Relaxed structures: Pnma SrCaSn(100) on I-42m Zr3GeO8(001)

1 cell of SrCaSn(100) on 2 of Zr3GeO8(001), with [010] along [100]; the film is strained by +4.3% and −2.6% in the plane and −0.3% along its normal. The learned potential PET-MAD placed the film on the substrate, for up to three pairs of terminations. DFT then relaxed up to 6 Å on each side of the interface, with the rest of the substrate held and the rest of the film rigid, and the same atoms of each slab alone.

The interface (12 Ca, 8 Ge, 64 O, 12 Sn, 12 Sr and 24 Zr atoms), relaxed in r2SCAN+rVV10:
132
Lattice="5.0088 0 0 0 10.0177 0 0 0 60.48" pbc="T T F"
O 1.163 1.177 7.046
O 3.839 3.853 7.048
O 1.163 6.186 7.046
O 3.839 8.861 7.048
Zr 2.498 0.009 8.004
Zr 5.004 2.514 8.005
Zr 2.498 5.018 8.004
Zr 5.004 7.523 8.005
O 3.505 1.508 8.896
O 1.502 3.511 8.895
O 3.505 6.516 8.896
O 1.502 8.52 8.895
O 1.074 1.077 9.722
O 3.936 3.934 9.722
O 1.074 6.085 9.722
O 3.936 8.943 9.722
Ge 0 0 10.633
Zr 2.503 2.506 10.609
Ge 0 5.009 10.633
Zr 2.503 7.514 10.609
O 3.93 1.078 11.545
O 1.079 3.932 11.545
O 3.93 6.087 11.545
O 1.079 8.941 11.545
O 1.519 1.519 12.288
O 3.49 3.49 12.288
O 1.519 6.528 12.288
O 3.49 8.499 12.288
Zr 2.504 0 13.24
Zr 0 2.504 13.24
Zr 2.504 5.009 13.24
Zr 0 7.513 13.24
O 4.023 0.986 14.192
O 0.986 4.023 14.192
O 4.023 5.994 14.192
O 0.986 9.032 14.192
O 1.435 1.435 14.917
O 3.573 3.573 14.917
O 1.435 6.444 14.917
O 3.573 8.582 14.917
Zr 0 0 15.854
Ge 2.504 2.504 15.854
Zr 0 5.009 15.854
Ge 2.504 7.513 15.854
O 3.573 1.435 16.791
O 1.435 3.573 16.791
O 3.573 6.444 16.791
O 1.435 8.582 16.791
O 0.986 0.986 17.516
O 4.023 4.023 17.516
O 0.986 5.994 17.516
O 4.023 9.032 17.516
Zr 2.504 0 18.467
Zr 0 2.504 18.467
Zr 2.504 5.009 18.467
Zr 0 7.513 18.467
O 3.49 1.519 19.419
O 1.519 3.49 19.419
O 3.49 6.528 19.419
O 1.519 8.499 19.419
O 1.069 1.069 20.144
O 3.94 3.94 20.144
O 1.069 6.078 20.144
O 3.94 8.949 20.144
Ge 0 0 21.081
Zr 2.504 2.504 21.081
Ge 0 5.009 21.081
Zr 2.504 7.513 21.081
O 3.911 1.057 21.989
O 1.063 3.949 22.035
O 3.922 6.065 21.989
O 1.085 8.97 21.995
O 1.489 6.507 22.699
O 1.542 1.545 22.805
O 3.503 3.457 22.81
O 3.501 8.464 22.768
Zr 2.434 5 23.628
Zr 2.578 0.046 23.68
Zr 4.979 7.441 23.69
Zr 0 2.507 23.784
O 4.33 0.735 24.526
O 1.252 8.781 24.545
O 3.995 5.839 24.555
O 1.207 3.854 24.743
O 1.406 6.341 25.387
O 3.865 8.294 25.522
O 1.846 1.078 25.604
O 3.986 3.133 25.676
Zr 0.321 9.792 26.14
Zr 0.012 4.895 26.257
Ge 2.582 7.322 26.302
Ge 2.883 2.144 26.853
O 3.445 6.1 27.238
O 1.637 8.507 27.245
O 4.059 0.703 27.364
O 0.662 4.633 27.996
Ca 2.602 4.824 28.969
Sr 2.847 9.505 29.179
Sn 0.273 7.641 30.995
Sn 2.77 2.495 31.27
Ca 0.271 0.74 31.88
Sr 0.256 4.609 32.661
Sr 2.768 8.101 33.298
Ca 2.767 1.996 34.381
Sn 0.259 0.101 35.101
Sn 2.763 5.108 35.294
Ca 0.257 6.965 36.056
Sr 0.261 3.079 37.092
Sr 2.765 9.496 37.498
Ca 2.765 5.606 38.534
Sn 0.259 7.461 39.292
Sn 2.766 2.457 39.493
Ca 0.263 0.599 40.25
Sr 0.259 4.485 41.289
Sr 2.763 8.085 41.691
Ca 2.763 1.956 42.73
Sn 0.259 0.101 43.491
Sn 2.763 5.108 43.685
Ca 0.257 6.965 44.447
Sr 0.261 3.079 45.483
Sr 2.765 9.496 45.889
Ca 2.765 5.606 46.924
Sn 0.259 7.461 47.683
Sn 2.766 2.457 47.884
Ca 0.263 0.589 48.62
Sr 0.259 4.458 49.678
Sr 2.764 8.067 50.139
Ca 2.766 1.805 51.077
Sn 0.264 0.052 51.809
Sn 2.759 5.031 52.284
Ca 0.251 7.078 52.929
Sr 0.252 3.068 53.56

The strained slab of Pnma SrCaSn(100) alone (12 Ca, 12 Sn and 12 Sr atoms), relaxed in r2SCAN+rVV10:
36
Lattice="5.0088 0 0 0 10.0177 0 0 0 38.4" pbc="T T F"
Sr 2.451 9.668 7.128
Ca 2.446 5.673 7.747
Sn 4.956 7.719 8.405
Sn 2.45 2.68 8.883
Ca 4.956 0.929 9.61
Sr 4.953 4.681 10.551
Sr 2.453 8.289 11.021
Ca 2.449 2.139 12.07
Sn 4.955 0.277 12.812
Sn 2.449 5.284 13.005
Ca 4.953 7.14 13.767
Sr 4.956 3.254 14.803
Sr 2.451 9.672 15.21
Ca 2.452 5.782 16.245
Sn 4.955 7.636 17.003
Sn 2.452 2.632 17.204
Ca 4.958 0.774 17.962
Sr 4.954 4.661 19
Sr 2.45 8.261 19.403
Ca 2.449 2.132 20.441
Sn 4.955 0.277 21.203
Sn 2.449 5.284 21.396
Ca 4.953 7.14 22.158
Sr 4.956 3.254 23.194
Sr 2.451 9.672 23.6
Ca 2.452 5.782 24.635
Sn 4.955 7.636 25.394
Sn 2.452 2.632 25.595
Ca 4.958 0.765 26.331
Sr 4.955 4.633 27.389
Sr 2.451 8.243 27.85
Ca 2.453 1.98 28.788
Sn 4.959 0.228 29.52
Sn 2.446 5.207 29.996
Ca 4.947 7.254 30.641
Sr 4.947 3.243 31.271

The interface (12 Ca, 8 Ge, 64 O, 12 Sn, 12 Sr and 24 Zr atoms), relaxed in r2SCAN+rVV10:
132
Lattice="5.0088 0 0 0 10.0177 0 0 0 60.48" pbc="T T F"
O 1.334 1.342 7.113
O 3.663 3.671 7.112
O 1.334 6.351 7.113
O 3.663 8.68 7.112
Ge 2.499 2.505 7.818
Ge 2.499 7.514 7.818
Zr 5.003 0.002 8.048
Zr 5.003 5.011 8.048
O 3.58 1.425 8.779
O 1.418 3.585 8.78
O 3.58 6.434 8.779
O 1.418 8.594 8.78
O 0.961 0.966 9.715
O 4.038 4.044 9.713
O 0.961 5.975 9.715
O 4.038 9.053 9.713
Zr 2.501 0.003 10.605
Zr 5.007 2.507 10.604
Zr 2.501 5.012 10.605
Zr 5.007 7.516 10.604
O 3.478 1.532 11.535
O 1.53 3.48 11.533
O 3.478 6.541 11.535
O 1.53 8.489 11.533
O 1.069 1.069 12.297
O 3.94 3.94 12.297
O 1.069 6.078 12.297
O 3.94 8.949 12.297
Ge 0 0 13.234
Zr 2.504 2.504 13.234
Ge 0 5.009 13.234
Zr 2.504 7.513 13.234
O 3.94 1.069 14.171
O 1.069 3.94 14.171
O 3.94 6.078 14.171
O 1.069 8.949 14.171
O 1.519 1.519 14.896
O 3.49 3.49 14.896
O 1.519 6.528 14.896
O 3.49 8.499 14.896
Zr 2.504 0 15.847
Zr 0 2.504 15.847
Zr 2.504 5.009 15.847
Zr 0 7.513 15.847
O 4.023 0.986 16.799
O 0.986 4.023 16.799
O 4.023 5.994 16.799
O 0.986 9.032 16.799
O 1.435 1.435 17.524
O 3.573 3.573 17.524
O 1.435 6.444 17.524
O 3.573 8.582 17.524
Zr 0 0 18.461
Ge 2.504 2.504 18.461
Zr 0 5.009 18.461
Ge 2.504 7.513 18.461
O 3.573 1.435 19.398
O 1.435 3.573 19.398
O 3.573 6.444 19.398
O 1.435 8.582 19.398
O 0.986 0.986 20.123
O 4.023 4.023 20.123
O 0.986 5.994 20.123
O 4.023 9.032 20.123
Zr 2.504 0 21.075
Zr 0 2.504 21.075
Zr 2.504 5.009 21.075
Zr 0 7.513 21.075
O 3.458 1.528 22.009
O 1.545 3.493 22.023
O 3.505 6.499 22.022
O 1.518 8.512 22.009
O 1.071 6.1 22.717
O 3.94 8.926 22.704
O 1 1.156 22.854
O 4.01 3.851 22.876
Zr 2.512 7.509 23.641
Ge 4.911 0.031 23.673
Ge 0.105 4.974 23.691
Zr 2.496 2.513 23.781
O 3.673 0.945 24.546
O 1.025 8.984 24.538
O 1.34 4.076 24.582
O 4.01 6.034 24.583
O 1.601 6.553 25.333
O 3.45 8.467 25.317
O 1.34 1.637 25.688
O 3.647 3.393 25.744
Zr 0.011 7.487 26.101
Zr 2.418 10.015 26.197
Zr 2.58 5.026 26.293
Zr 5.005 2.508 26.971
O 1.033 8.861 27.152
O 3.821 0.809 27.327
O 4.01 6.183 27.253
O 1.142 4.219 27.387
Sr 4.827 9.388 29.133
Ca 0.041 5.498 29.202
Sn 4.946 2.519 30.276
Sn 2.366 7.505 30.458
Ca 2.367 0.714 31.312
Sr 2.423 4.641 32.192
Sr 4.883 8.057 32.77
Ca 4.902 2.049 33.671
Sn 2.392 0.177 34.496
Sn 4.895 5.184 34.689
Ca 2.39 7.04 35.451
Sr 2.393 3.155 36.487
Sr 4.897 9.572 36.893
Ca 4.898 5.682 37.928
Sn 2.392 7.536 38.687
Sn 4.898 2.532 38.888
Ca 2.395 0.674 39.645
Sr 2.391 4.561 40.684
Sr 4.896 8.161 41.086
Ca 4.895 2.032 42.125
Sn 2.392 0.177 42.886
Sn 4.895 5.184 43.08
Ca 2.39 7.04 43.842
Sr 2.393 3.155 44.878
Sr 4.897 9.572 45.284
Ca 4.898 5.682 46.319
Sn 2.392 7.536 47.078
Sn 4.898 2.532 47.279
Ca 2.395 0.665 48.015
Sr 2.392 4.533 49.073
Sr 4.897 8.143 49.534
Ca 4.899 1.88 50.471
Sn 2.397 0.128 51.204
Sn 4.892 5.107 51.679
Ca 2.384 7.154 52.324
Sr 2.384 3.143 52.955
